Relaxed point defects in MgAl2B28 (P1)

Each is one defect in a periodic cell, named by the atoms that it adds and removes. Nearby atoms may have rearranged, and its site needn't be the most stable one. Unless it was free, the lattice is the bulk crystal's, which may come from another functional.

One Al vacancy (Al11B168Mg6, charge -1), relaxed in r2SCAN:
185
Lattice="-4.791 3.2463 -10.1653 4.977 -3.421 -10.1658 -11.7068 -6.6665 0.0016" pbc="T T T"
B -1.641 -1.462 -19.707
B -3.074 -2.48 -19.378
B -5.903 -3.931 -18.467
B -7.333 -4.997 -18.14
B -1.211 -0.999 -18.054
B -5.579 -2.189 -18.049
B -3.824 -2.075 -17.789
B -11.895 -6.325 -17.479
Mg -9.171 -6.429 -17.379
B -4.686 -3.51 -17.217
B 0.352 -1.335 -17.194
B -1.991 0.404 -17.229
B -8.791 -3.991 -17.138
B -2.604 -1.227 -16.862
B -1.165 -2.269 -16.814
Al -6.849 -4.011 -16.365
B -11.134 -6.831 -15.876
B -12.584 -5.778 -15.918
B -5.429 -5.789 -15.916
B -4.953 -4.046 -15.58
B -6.941 -6.735 -15.509
B -9.055 -4.536 -15.485
B -7.192 -1.807 -15.509
B -0.026 -1.799 -15.495
B -2.378 -0.068 -15.537
B -1.844 -1.733 -15.255
B -9.91 -6 -14.932
B -8.163 -5.898 -14.665
B -10.618 -4.331 -14.676
B -3.49 -4.334 -14.673
B -0.779 -0.396 -14.711
B -3.629 0.783 -14.683
B -6.391 -3.057 -14.597
B 0.734 -3.067 -14.571
B -0.683 -4.13 -14.257
B -9.357 -3.158 -14.261
B -2.204 -3.164 -14.27
B -7.833 -4.135 -14.247
Al -5.623 -4.809 -13.736
Al -12.607 -4.662 -13.648
B -10.652 -5.597 -13.363
B -3.529 -5.574 -13.401
B -4.618 0.149 -13.357
B -9.138 -6.544 -13.316
Al -2.46 -0.662 -13.258
B -7.876 -5.337 -12.976
B -10.36 -3.835 -12.961
B -3.207 -3.832 -12.963
B -0.414 0.046 -13.022
B -3.344 1.348 -12.965
B -4.994 -6.584 -12.903
B -5.993 -2.614 -12.945
B 1.135 -2.588 -12.927
B -8.589 -3.692 -12.693
B -1.449 -3.692 -12.694
B -9.503 -7.956 -12.402
B -4.913 -1.316 -12.401
B -6.762 -1.191 -12.152
B -4.916 1.496 -12.154
B -9.44 -5.163 -12.134
B -2.325 -5.17 -12.141
B -11.598 -3.003 -12.112
B -4.422 -2.995 -12.12
B 2.712 -2.986 -12.12
B 0.379 -1.202 -12.131
B -6.275 -5.727 -12.025
B -1.845 1.016 -12.041
B -7.359 -2.833 -11.772
B -0.223 -2.844 -11.752
B -13.115 -3.929 -11.674
B -5.946 -3.9 -11.716
B 1.194 -3.926 -11.668
B -10.189 -7.391 -10.866
B -3.016 -7.389 -10.875
B -5.622 -0.722 -10.88
B -8.765 -8.476 -10.798
B -11.358 -1.818 -10.789
B -4.194 -1.814 -10.787
B -9.752 -5.689 -10.52
B -2.588 -5.692 -10.528
B -7.138 -1.654 -10.459
B -5.187 0.987 -10.53
Mg -6.819 -10.003 -10.36
B -4.536 -8.337 -10.445
B -6.665 -6.194 -10.443
B -11.962 -3.462 -10.412
B -4.798 -3.472 -10.427
B 2.342 -3.462 -10.416
B 0.001 -1.662 -10.441
B -9.276 0.499 -10.422
B -2.115 0.5 -10.416
Mg -9.368 -3.412 -10.234
B -6.62 -3.356 -10.165
Mg -2.207 -3.399 -10.222
B -13.779 -3.356 -10.139
B 0.523 -3.35 -10.138
B -7.529 -7.623 -9.862
B -10.131 -0.949 -9.857
B -2.973 -0.947 -9.849
B -5.766 -7.495 -9.599
B -8.258 -5.96 -9.602
B -1.101 -5.958 -9.598
B -12.73 -2.046 -9.63
B -5.574 -2.04 -9.637
B 1.582 -2.042 -9.629
B -8.37 -0.811 -9.607
B -1.218 -0.813 -9.593
B -3.709 0.716 -9.592
B -11.172 -4.722 -9.541
B -4.014 -4.72 -9.546
B -12.601 -5.728 -9.199
B -5.446 -5.737 -9.218
B -14.116 -4.807 -9.219
B -6.961 -4.817 -9.247
B 0.196 -4.813 -9.227
Al -10.573 -6.554 -8.882
Al -3.422 -6.558 -8.893
Al -6.007 0.135 -8.884
B -8.265 -7.176 -8.303
B -9.361 -1.457 -8.255
B -3.718 -0.507 -8.299
B -6.754 -8.132 -8.248
B -2.206 -1.457 -8.247
B -5.158 -1.572 -7.974
B 2.008 -1.571 -7.967
B -5.485 -6.97 -7.889
B -7.941 -5.432 -7.886
B -10.726 -4.239 -7.874
B -3.586 -4.249 -7.895
B -8.089 -0.296 -7.89
B -0.93 -0.295 -7.88
B -3.393 1.236 -7.875
B -13.342 -5.322 -7.612
B -6.191 -5.324 -7.634
Mg -7.041 -2.992 -7.299
Mg 0.143 -2.974 -7.295
B -9.707 -2.906 -7.324
B -2.562 -2.909 -7.323
B -7.043 -6.756 -7.051
B -11.52 -2.85 -7.058
B -4.364 -2.847 -7.073
B -9.165 -4.576 -7.032
B -2.023 -4.587 -7.039
B -6.605 -0.567 -6.975
B 0.561 -0.566 -6.969
B -2.5 -0.089 -7.043
B -3.538 -5.523 -6.655
B -12.124 -4.475 -6.671
B -4.978 -4.474 -6.703
B -10.682 -5.5 -6.63
Al -9.189 -7.19 -6.208
Al -4.647 -0.55 -6.203
B -3.25 -2.362 -5.761
B -8.961 -3.408 -5.713
B -1.801 -3.42 -5.727
B -7.303 -7.318 -5.415
B -4.753 -3.309 -5.378
B -2.765 -0.665 -5.416
B -9.547 -5.03 -5.309
B -6.888 -1.1 -5.333
B 0.284 -1.117 -5.331
B -4.217 -4.98 -5.096
B -11.372 -4.985 -5.042
B -7.75 -2.563 -4.793
B -0.582 -2.587 -4.795
B -3.154 -3.648 -4.554
B -10.338 -3.627 -4.543
B -6.006 -2.449 -4.517
B -1.279 -0.925 -4.533
B -8.772 -6.312 -4.41
B -10.199 -7.384 -4.101
B -11.712 -6.416 -4.143
Al -3.237 -1.201 -3.457
B -7.01 -3.09 -3.191
B -1.328 -2.185 -3.216
Al -4.839 -3.923 -3.099
B -2.789 -3.201 -2.875
B -8.381 -5.844 -2.771
B -5.721 -1.904 -2.802
B -1.019 -0.414 -2.817
B -10.971 -6.932 -2.553
B -7.297 -4.562 -2.231
B -9.158 -4.442 -1.971
B -4.22 -2.234 -1.886
B -9.74 -6.089 -1.601

One Al vacancy (Al11B168Mg6, charge -3), loosely relaxed in r2SCAN:
185
Lattice="-4.791 3.2463 -10.1653 4.977 -3.421 -10.1658 -11.7068 -6.6665 0.0016" pbc="T T T"
B -1.641 -1.458 -19.703
B -3.072 -2.478 -19.375
B -5.9 -3.932 -18.457
B -7.329 -4.994 -18.141
B -1.212 -0.996 -18.055
B -5.575 -2.191 -18.043
B -3.821 -2.08 -17.785
B -11.898 -6.321 -17.482
Mg -9.128 -6.433 -17.316
B -4.684 -3.514 -17.206
B 0.352 -1.331 -17.196
B -1.994 0.403 -17.232
B -8.789 -3.986 -17.137
B -2.602 -1.227 -16.862
B -1.162 -2.27 -16.815
Al -6.852 -4.059 -16.323
B -11.142 -6.825 -15.88
B -12.59 -5.775 -15.922
B -5.435 -5.803 -15.915
B -4.949 -4.073 -15.571
B -6.941 -6.748 -15.513
B -9.064 -4.537 -15.48
B -7.186 -1.812 -15.498
B -0.025 -1.795 -15.498
B -2.38 -0.069 -15.538
B -1.843 -1.733 -15.257
B -9.924 -5.992 -14.934
B -8.176 -5.905 -14.664
B -10.633 -4.33 -14.686
B -3.486 -4.333 -14.67
B -0.785 -0.395 -14.713
B -3.631 0.781 -14.682
B -6.407 -3.071 -14.576
B 0.739 -3.065 -14.576
B -0.675 -4.126 -14.26
B -9.361 -3.165 -14.26
B -2.198 -3.166 -14.268
B -7.845 -4.147 -14.247
Al -5.623 -4.833 -13.705
Al -12.602 -4.651 -13.644
B -10.664 -5.6 -13.369
B -3.545 -5.585 -13.359
B -4.621 0.15 -13.355
B -9.162 -6.541 -13.331
Al -2.471 -0.671 -13.26
B -4.955 -6.601 -13.015
B -7.851 -5.392 -12.959
B -10.365 -3.842 -12.964
B -3.199 -3.834 -12.96
B -0.43 0.042 -13.026
B -3.348 1.349 -12.966
B -5.989 -2.614 -12.939
B 1.135 -2.59 -12.929
B -8.586 -3.714 -12.695
B -1.439 -3.694 -12.696
B -9.509 -7.953 -12.411
B -4.914 -1.316 -12.395
B -9.451 -5.179 -12.15
B -4.918 1.502 -12.154
B -2.308 -5.164 -12.146
B -11.599 -3.003 -12.113
B -4.422 -2.993 -12.11
B 2.712 -2.982 -12.124
B -6.757 -1.197 -12.149
B 0.378 -1.203 -12.133
B -6.371 -5.644 -12.037
B -1.854 1.016 -12.046
B -7.348 -2.841 -11.766
B -0.219 -2.845 -11.753
B -13.119 -3.922 -11.676
B -5.926 -3.942 -11.698
B 1.2 -3.926 -11.669
B -10.19 -7.386 -10.871
B -3.009 -7.387 -10.881
B -5.617 -0.708 -10.88
B -8.765 -8.47 -10.803
B -11.354 -1.818 -10.785
B -4.195 -1.806 -10.782
B -4.53 -8.323 -10.456
B -6.655 -6.166 -10.45
B -9.749 -5.693 -10.531
B -2.573 -5.691 -10.523
B -7.132 -1.651 -10.456
B -5.184 0.994 -10.527
Mg -6.809 -9.995 -10.352
B -11.962 -3.465 -10.417
B -4.797 -3.455 -10.42
B 2.346 -3.455 -10.418
B 0 -1.664 -10.444
B -9.273 0.499 -10.418
B -2.116 0.503 -10.416
Mg -9.357 -3.432 -10.259
Mg -2.239 -3.397 -10.266
B -6.609 -3.348 -10.158
B 0.527 -3.351 -10.139
B -13.779 -3.348 -10.145
B -7.526 -7.607 -9.87
B -10.127 -0.95 -9.851
B -2.976 -0.938 -9.849
B -5.765 -7.479 -9.606
B -8.257 -5.955 -9.604
B -1.097 -5.957 -9.592
B -12.727 -2.041 -9.631
B -5.567 -2.034 -9.631
B 1.584 -2.037 -9.632
B -8.366 -0.809 -9.601
B -1.22 -0.813 -9.597
B -3.707 0.724 -9.592
B -11.171 -4.713 -9.541
B -4.01 -4.714 -9.533
B -12.595 -5.727 -9.208
B -5.447 -5.727 -9.214
B -14.11 -4.803 -9.222
B -6.957 -4.81 -9.234
B 0.201 -4.814 -9.221
Al -3.434 -6.565 -8.902
Al -10.544 -6.523 -8.872
Al -6.021 0.124 -8.896
B -6.756 -8.126 -8.253
B -8.263 -7.175 -8.307
B -3.719 -0.501 -8.295
B -9.359 -1.459 -8.248
B -2.208 -1.455 -8.248
B -5.154 -1.567 -7.968
B 2.007 -1.572 -7.971
B -5.483 -6.967 -7.888
B -7.94 -5.431 -7.884
B -3.582 -4.251 -7.889
B -10.73 -4.244 -7.895
B -8.089 -0.296 -7.884
B -0.926 -0.298 -7.888
B -3.388 1.242 -7.877
B -13.336 -5.323 -7.621
B -6.188 -5.324 -7.626
Mg -7.061 -2.991 -7.29
Mg 0.134 -2.972 -7.314
B -9.71 -2.912 -7.32
B -2.561 -2.909 -7.318
B -7.045 -6.756 -7.052
B -11.513 -2.859 -7.057
B -4.364 -2.848 -7.069
B -9.17 -4.579 -7.033
B -2.02 -4.588 -7.033
B -6.601 -0.564 -6.974
B 0.559 -0.577 -6.98
B -2.494 -0.086 -7.047
B -12.117 -4.479 -6.682
B -4.973 -4.475 -6.698
B -10.687 -5.508 -6.638
B -3.531 -5.527 -6.647
Al -9.192 -7.163 -6.219
Al -4.649 -0.555 -6.199
B -3.25 -2.362 -5.759
B -8.973 -3.415 -5.703
B -1.803 -3.423 -5.72
B -7.316 -7.319 -5.419
B -4.75 -3.309 -5.375
B -2.763 -0.662 -5.419
B -9.568 -5.036 -5.321
B -6.89 -1.103 -5.327
B 0.284 -1.121 -5.335
B -11.377 -4.994 -5.067
B -4.215 -4.981 -5.091
B -7.754 -2.562 -4.782
B -0.584 -2.588 -4.793
B -3.154 -3.648 -4.55
B -10.36 -3.653 -4.485
B -6.004 -2.448 -4.516
B -1.279 -0.928 -4.535
B -8.779 -6.313 -4.412
B -11.715 -6.416 -4.154
B -10.201 -7.385 -4.105
Al -3.246 -1.207 -3.463
B -7 -3.08 -3.188
B -1.331 -2.184 -3.215
Al -4.845 -3.927 -3.095
B -2.787 -3.201 -2.871
B -8.383 -5.838 -2.774
B -5.71 -1.9 -2.799
B -1.019 -0.412 -2.823
B -10.971 -6.927 -2.559
B -7.287 -4.56 -2.23
B -9.152 -4.415 -1.986
B -4.212 -2.235 -1.884
B -9.737 -6.077 -1.609

One Al vacancy (Al11B168Mg6, charge -2, atomic moments summing to 0.7 μB), relaxed in r2SCAN:
185
Lattice="-4.791 3.2463 -10.1653 4.977 -3.421 -10.1658 -11.7068 -6.6665 0.0016" pbc="T T T"
B -1.642 -1.46 -19.704
B -3.072 -2.479 -19.378
B -5.9 -3.932 -18.463
B -7.329 -4.995 -18.14
B -1.211 -0.997 -18.055
B -5.577 -2.19 -18.047
B -3.822 -2.077 -17.788
B -11.896 -6.324 -17.48
Mg -9.154 -6.429 -17.359
B -4.684 -3.511 -17.213
B 0.352 -1.333 -17.195
B -1.992 0.404 -17.231
B -8.79 -3.989 -17.137
B -2.603 -1.226 -16.862
B -1.164 -2.269 -16.813
Al -6.847 -4.026 -16.349
B -11.138 -6.828 -15.878
B -12.587 -5.775 -15.92
B -5.434 -5.793 -15.915
B -4.95 -4.059 -15.577
B -6.942 -6.741 -15.51
B -9.058 -4.538 -15.482
B -7.189 -1.808 -15.504
B -0.025 -1.797 -15.496
B -2.379 -0.067 -15.538
B -1.844 -1.732 -15.255
B -9.915 -5.996 -14.933
B -8.168 -5.901 -14.665
B -10.625 -4.331 -14.682
B -3.49 -4.331 -14.672
B -0.782 -0.394 -14.712
B -3.63 0.782 -14.683
B -6.4 -3.063 -14.588
B 0.736 -3.067 -14.574
B -0.679 -4.128 -14.259
B -9.358 -3.162 -14.261
B -2.201 -3.165 -14.268
B -7.838 -4.14 -14.249
Al -5.633 -4.824 -13.735
Al -12.603 -4.656 -13.645
B -10.656 -5.6 -13.367
B -3.537 -5.577 -13.381
B -4.62 0.149 -13.356
B -9.148 -6.543 -13.324
Al -2.464 -0.664 -13.26
B -7.862 -5.36 -12.969
B -10.361 -3.839 -12.962
B -3.203 -3.832 -12.961
B -0.422 0.045 -13.024
B -3.346 1.348 -12.966
B -4.987 -6.591 -12.948
B -5.991 -2.616 -12.946
B 1.134 -2.589 -12.929
B -8.587 -3.704 -12.695
B -1.444 -3.692 -12.695
B -9.506 -7.955 -12.407
B -4.913 -1.318 -12.398
B -6.759 -1.197 -12.151
B -4.918 1.499 -12.154
B -9.445 -5.172 -12.142
B -2.318 -5.166 -12.144
B -11.599 -3.002 -12.112
B -4.422 -2.996 -12.116
B 2.711 -2.984 -12.123
B 0.379 -1.202 -12.132
B -6.317 -5.706 -12.035
B -1.851 1.016 -12.043
B -7.353 -2.84 -11.771
B -0.221 -2.844 -11.752
B -13.116 -3.926 -11.675
B -5.936 -3.92 -11.709
B 1.196 -3.926 -11.668
B -10.189 -7.387 -10.87
B -3.014 -7.388 -10.877
B -5.621 -0.716 -10.88
B -8.765 -8.473 -10.801
B -11.357 -1.817 -10.787
B -4.195 -1.812 -10.785
B -9.747 -5.691 -10.525
B -2.58 -5.691 -10.526
B -7.135 -1.656 -10.458
B -5.186 0.988 -10.53
Mg -6.816 -10.002 -10.356
B -4.532 -8.331 -10.449
B -6.659 -6.183 -10.443
B -11.961 -3.464 -10.414
B -4.797 -3.466 -10.425
B 2.344 -3.458 -10.417
B 0.002 -1.662 -10.443
B -9.274 0.499 -10.42
B -2.116 0.502 -10.415
Mg -9.364 -3.424 -10.242
B -6.614 -3.356 -10.164
Mg -2.219 -3.399 -10.238
B -13.778 -3.353 -10.142
B 0.526 -3.35 -10.138
B -7.528 -7.617 -9.865
B -10.128 -0.95 -9.855
B -2.975 -0.943 -9.849
B -5.765 -7.489 -9.6
B -8.258 -5.958 -9.602
B -1.098 -5.957 -9.596
B -12.728 -2.043 -9.629
B -5.57 -2.039 -9.634
B 1.584 -2.038 -9.63
B -8.367 -0.811 -9.605
B -1.219 -0.813 -9.595
B -3.709 0.72 -9.592
B -11.171 -4.715 -9.536
B -4.013 -4.719 -9.539
B -12.598 -5.727 -9.204
B -5.446 -5.733 -9.215
B -14.113 -4.806 -9.22
B -6.959 -4.816 -9.24
B 0.199 -4.813 -9.225
Al -3.428 -6.563 -8.897
Al -10.559 -6.538 -8.878
Al -6.012 0.131 -8.889
B -8.264 -7.176 -8.304
B -9.359 -1.458 -8.252
B -3.719 -0.504 -8.296
B -6.755 -8.129 -8.249
B -2.207 -1.456 -8.247
B -5.157 -1.571 -7.972
B 2.008 -1.572 -7.969
B -5.484 -6.969 -7.886
B -7.941 -5.432 -7.884
B -10.728 -4.241 -7.885
B -3.584 -4.25 -7.893
B -8.089 -0.296 -7.888
B -0.928 -0.296 -7.884
B -3.391 1.238 -7.876
B -13.339 -5.323 -7.616
B -6.19 -5.324 -7.629
Mg -7.052 -2.991 -7.295
Mg 0.14 -2.971 -7.304
B -9.71 -2.908 -7.319
B -2.561 -2.909 -7.321
B -7.044 -6.756 -7.05
B -11.516 -2.854 -7.055
B -4.364 -2.848 -7.072
B -9.168 -4.576 -7.03
B -2.021 -4.588 -7.037
B -6.604 -0.565 -6.974
B 0.56 -0.569 -6.974
B -2.497 -0.087 -7.045
B -3.535 -5.524 -6.652
B -12.12 -4.476 -6.676
B -4.975 -4.474 -6.702
B -10.684 -5.502 -6.631
Al -9.192 -7.177 -6.213
Al -4.648 -0.554 -6.201
B -3.25 -2.362 -5.76
B -8.969 -3.409 -5.705
B -1.802 -3.421 -5.725
B -7.309 -7.318 -5.415
B -4.753 -3.309 -5.377
B -2.764 -0.664 -5.418
B -9.559 -5.03 -5.312
B -6.89 -1.1 -5.329
B 0.284 -1.118 -5.333
B -11.376 -4.988 -5.053
B -4.217 -4.981 -5.094
B -7.754 -2.561 -4.787
B -0.583 -2.587 -4.794
B -3.154 -3.648 -4.553
B -10.349 -3.633 -4.513
B -6.006 -2.448 -4.516
B -1.279 -0.926 -4.535
B -8.777 -6.311 -4.41
B -10.201 -7.384 -4.103
B -11.713 -6.415 -4.148
Al -3.24 -1.203 -3.46
B -7.007 -3.084 -3.189
B -1.33 -2.185 -3.215
Al -4.842 -3.923 -3.099
B -2.788 -3.203 -2.874
B -8.383 -5.841 -2.772
B -5.716 -1.902 -2.799
B -1.02 -0.414 -2.82
B -10.971 -6.93 -2.555
B -7.294 -4.561 -2.23
B -9.155 -4.429 -1.975
B -4.216 -2.235 -1.886
B -9.739 -6.084 -1.604

One B vacancy (Al12B167Mg6, charge +1), loosely relaxed in r2SCAN:
185
Lattice="-4.791 3.2463 -10.1653 4.977 -3.421 -10.1658 -11.7068 -6.6665 0.0016" pbc="T T T"
B -1.643 -1.454 -19.714
B -3.082 -2.471 -19.362
B -5.9 -3.933 -18.468
B -7.333 -4.994 -18.135
B -5.582 -2.189 -18.045
B -1.212 -0.943 -18.014
B -3.83 -2.084 -17.793
B -11.841 -6.353 -17.433
Mg -9.168 -6.432 -17.399
B -4.683 -3.515 -17.216
B 0.372 -1.382 -17.181
B -2.093 0.368 -17.239
B -8.782 -3.985 -17.13
B -2.633 -1.248 -16.863
B -1.172 -2.263 -16.814
Al -6.82 -3.955 -16.379
B -11.072 -6.874 -15.918
B -5.427 -5.786 -15.924
B -4.943 -4.078 -15.583
B -2.449 -0.027 -15.58
B -6.927 -6.735 -15.541
B -9.049 -4.524 -15.495
B -7.185 -1.794 -15.489
B 0.006 -1.785 -15.517
B -1.854 -1.675 -15.275
B -9.92 -5.99 -14.977
B -0.751 -0.347 -14.796
B -8.172 -5.862 -14.676
B -10.623 -4.322 -14.684
B -3.473 -4.326 -14.691
B -3.657 0.801 -14.676
B -6.418 -3.062 -14.573
B 0.739 -3.058 -14.582
B -7.828 -4.122 -14.252
B -0.674 -4.116 -14.261
B -9.35 -3.157 -14.257
B -2.194 -3.156 -14.261
Al -5.468 -4.664 -13.651
Al -12.565 -4.631 -13.597
B -9.171 -6.503 -13.362
B -10.665 -5.592 -13.372
B -3.519 -5.602 -13.377
Al -7.021 -7.353 -13.272
Al -2.47 -0.651 -13.336
B -4.64 0.162 -13.341
B -0.427 0.088 -13.083
B -4.967 -6.63 -13.033
B -7.887 -5.321 -12.955
B -3.211 -3.845 -12.963
B 1.159 -2.6 -12.952
B -3.349 1.347 -12.952
B -10.356 -3.85 -12.947
B -6.015 -2.602 -12.933
B -8.596 -3.689 -12.684
B -1.444 -3.686 -12.698
B -9.46 -7.979 -12.405
B -4.922 -1.319 -12.388
B 0.404 -1.2 -12.179
B -9.457 -5.167 -12.134
B -2.313 -5.169 -12.142
B -11.596 -3.009 -12.101
B -4.444 -3.012 -12.107
B 2.724 -2.999 -12.119
B -6.768 -1.196 -12.139
B -1.843 1.005 -12.06
B -4.923 1.508 -12.134
B -6.399 -5.678 -12.039
B -7.369 -2.841 -11.754
B -0.209 -2.834 -11.776
B -13.121 -3.936 -11.662
B -5.963 -3.943 -11.664
B 1.208 -3.928 -11.688
B -10.177 -7.369 -10.886
B -3.011 -7.388 -10.877
B -5.624 -0.722 -10.87
B -8.748 -8.478 -10.785
B -11.356 -1.818 -10.783
B -4.202 -1.825 -10.785
B -9.739 -5.688 -10.527
B -2.586 -5.695 -10.529
B 0.015 -1.642 -10.474
B -5.203 0.985 -10.516
B -4.533 -8.331 -10.444
B -6.672 -6.184 -10.405
B -11.962 -3.466 -10.408
B -4.809 -3.473 -10.408
B 2.356 -3.455 -10.43
B -7.141 -1.656 -10.448
B -9.275 0.505 -10.421
B -2.116 0.487 -10.428
Mg -6.738 -10.066 -10.165
Mg -9.361 -3.405 -10.175
Mg -2.23 -3.405 -10.232
B 0.53 -3.345 -10.161
B -13.783 -3.353 -10.137
B -6.627 -3.354 -10.134
B -2.97 -0.962 -9.866
B -10.128 -0.948 -9.857
B -7.53 -7.63 -9.822
B 1.578 -2.035 -9.652
B -5.764 -7.492 -9.578
B -8.262 -5.963 -9.587
B -1.105 -5.956 -9.597
B -12.73 -2.041 -9.626
B -5.573 -2.044 -9.626
B -8.369 -0.807 -9.601
B -1.212 -0.819 -9.614
B -3.704 0.695 -9.605
B -11.175 -4.717 -9.542
B -4.025 -4.724 -9.526
B -12.596 -5.734 -9.216
B -5.447 -5.744 -9.195
B -14.119 -4.819 -9.227
B -6.969 -4.82 -9.213
B 0.191 -4.807 -9.23
Al -10.548 -6.518 -8.866
Al -3.404 -6.549 -8.883
Al -6.04 0.103 -8.894
B -8.285 -7.182 -8.271
B -9.364 -1.462 -8.255
B -2.2 -1.473 -8.26
B -3.714 -0.529 -8.313
B -6.757 -8.139 -8.188
B -5.152 -1.574 -7.97
B 1.987 -1.583 -7.993
B -5.481 -6.971 -7.867
B -7.963 -5.441 -7.878
B -10.744 -4.251 -7.891
B -3.591 -4.25 -7.882
B -8.093 -0.302 -7.886
B -0.929 -0.31 -7.895
B -3.397 1.205 -7.896
B -13.346 -5.334 -7.629
B -6.194 -5.328 -7.602
Mg 0.048 -2.96 -7.392
Mg -7.031 -2.97 -7.303
B -9.717 -2.913 -7.321
B -2.565 -2.913 -7.317
B -11.52 -2.851 -7.068
B -4.369 -2.845 -7.064
B -2.488 -0.103 -7.058
B -7.071 -6.767 -7.026
B -9.18 -4.589 -7.038
B -2.024 -4.588 -7.026
B -6.61 -0.556 -6.974
B 0.566 -0.57 -6.977
B -10.684 -5.538 -6.654
B -12.13 -4.482 -6.699
B -4.978 -4.472 -6.686
B -3.538 -5.517 -6.639
Al -4.637 -0.513 -6.233
Al -9.22 -7.548 -6.127
B -3.253 -2.355 -5.758
B -8.956 -3.419 -5.723
B -1.803 -3.409 -5.718
B -9.558 -5.068 -5.365
B -4.754 -3.303 -5.37
B -2.764 -0.65 -5.423
B -7.234 -6.94 -5.33
B -6.881 -1.088 -5.333
B 0.263 -1.092 -5.332
B -11.37 -4.986 -5.1
B -4.216 -4.971 -5.081
B -7.745 -2.564 -4.795
B -0.598 -2.564 -4.786
B -10.299 -3.661 -4.551
B -8.732 -6.338 -4.455
B -3.152 -3.638 -4.544
B -6.003 -2.441 -4.519
B -1.298 -0.907 -4.518
B -10.216 -7.362 -4.072
B -11.727 -6.402 -4.098
Al -3.317 -1.258 -3.513
B -6.992 -3.086 -3.191
B -1.347 -2.17 -3.2
Al -4.832 -3.911 -3.086
B -2.786 -3.198 -2.859
B -8.374 -5.864 -2.753
B -5.714 -1.895 -2.797
B -1.027 -0.417 -2.796
B -10.969 -6.929 -2.519
B -7.286 -4.565 -2.229
B -9.135 -4.444 -1.981
B -4.213 -2.229 -1.878
B -9.737 -6.088 -1.59
